Relaxed structures from a DFT study of a free-standing 4.1 nm thick (0001) film of Os (P63/mmc); 19 atomic layers

They can include metastable forms, forms that only their symmetry keeps from distorting, and reference structures, such as a clean host or a free molecule. Many lattices were held, and may come from another functional.

A film (19 Os atoms), relaxed in PBEsol:
19
Lattice="2.7405 0 0 1.3703 2.3734 0 0 0 53.9" pbc="T T F"
Os 1.37 0.791 7.649
Os 2.741 1.582 9.716
Os 1.37 0.791 11.868
Os 2.741 1.582 14.045
Os 1.37 0.791 16.187
Os 2.741 1.582 18.335
Os 1.37 0.791 20.495
Os 2.741 1.582 22.646
Os 1.37 0.791 24.795
Os 2.741 1.582 26.95
Os 1.37 0.791 29.105
Os 2.741 1.582 31.254
Os 1.37 0.791 33.405
Os 2.741 1.582 35.565
Os 1.37 0.791 37.713
Os 2.741 1.582 39.855
Os 1.37 0.791 42.032
Os 2.741 1.582 44.184
Os 1.37 0.791 46.251

A film (19 Os atoms), relaxed in r2SCAN:
19
Lattice="2.7405 0 0 1.3703 2.3734 0 0 0 53.9" pbc="T T F"
Os 1.37 0.791 7.582
Os 2.741 1.582 9.659
Os 1.37 0.791 11.818
Os 2.741 1.582 13.999
Os 1.37 0.791 16.15
Os 2.741 1.582 18.305
Os 1.37 0.791 20.471
Os 2.741 1.582 22.629
Os 1.37 0.791 24.788
Os 2.741 1.582 26.95
Os 1.37 0.791 29.112
Os 2.741 1.582 31.271
Os 1.37 0.791 33.429
Os 2.741 1.582 35.595
Os 1.37 0.791 37.75
Os 2.741 1.582 39.901
Os 1.37 0.791 42.082
Os 2.741 1.582 44.241
Os 1.37 0.791 46.318
